Computed properties of Cu2HgIn2Se3S2 (Cm)

This crystal was built from Cu2HgIn2S5 (Cm; itself a constructed crystal) by replacing 60% of the S by Se in an ordered pattern.

How was it computed?
r2SCAN: meta-GGA DFT (our DFT code), gave the structure
HSE06: hybrid DFT (our DFT code), relaxed for itself
PBEsol: plane-wave DFT (our DFT code), relaxed for itself

Computing times, on virtual CPUs of a shared AMD EPYC server
Method | k-points | One run
r2SCAN (our DFT code) | 6×5×6 | 2.9 min on 1 CPU
PBEsol (our DFT code) | 6×5×6 | 1.8 min on 1 CPU
SCAN (GPAW) | 6×5×6 | not given
N12-SX (VASP) | 4×3×4 | not given
HSE06 (our DFT code) | 4×3×4 | 2 min on 2 CPUs
One run is the wall time to compute the 10-atom cell from scratch, at fixed geometry with those k-points, plus any analysis of its bands, orbitals and charges, which differs between methods. Semilocal runs correct the energies, forces and stresses of HSE06 (our DFT code) for a coarse k-mesh, and a single run's time leaves them out.

Spin-orbit coupling is left out of the properties listed below, though the crystal holds Hg. The formation energy's elemental references include the S8 molecule. The HSE06 k-mesh is coarse, which can put its gap about 0.1 eV off.

Where are the atoms?
data_Cu2HgIn2Se3S2
_symmetry_space_group_name_H-M 'Cm'
_symmetry_Int_Tables_number 8
_cell_length_a 21.256
_cell_length_b 4.075
_cell_length_c 5.757
_cell_angle_alpha 90
_cell_angle_beta 105.3
_cell_angle_gamma 90
loop_
_atom_site_label
_atom_site_fract_x
_atom_site_fract_y
_atom_site_fract_z
Se1 0.0945 0 0.3348
Se2 0.2854 0 0.5284
S1 0.5016 0 0.7996
S2 0.6929 0 0.986
Se3 0.903 0 0.1315
Cu1 0.0003 0 0.9767
Cu2 0.1902 0 0.1731
In1 0.5956 0 0.6192
In2 0.7904 0 0.8205
Hg1 0.4053 0 0.4349

What does the calculation predict?
Property | r2SCAN | HSE06 | PBEsol
Band gap (eV) | 0.06 | 0.70 | 0.00
Formation energy (eV/atom) | −0.521 | −0.539 | −0.396
Volume per atom (Å³) | 24.05 | 24.31 | 23.50
Bulk modulus (GPa) | n/a | n/a | 64
Harmonic-mean electron mass (m_e) | n/a | 0.092 | n/a

The r2SCAN gap is so narrow that the bands may be crossed or inverted.

What is known of its stability?
At 0 K, r2SCAN finds no imaginary vibration at the zone centre.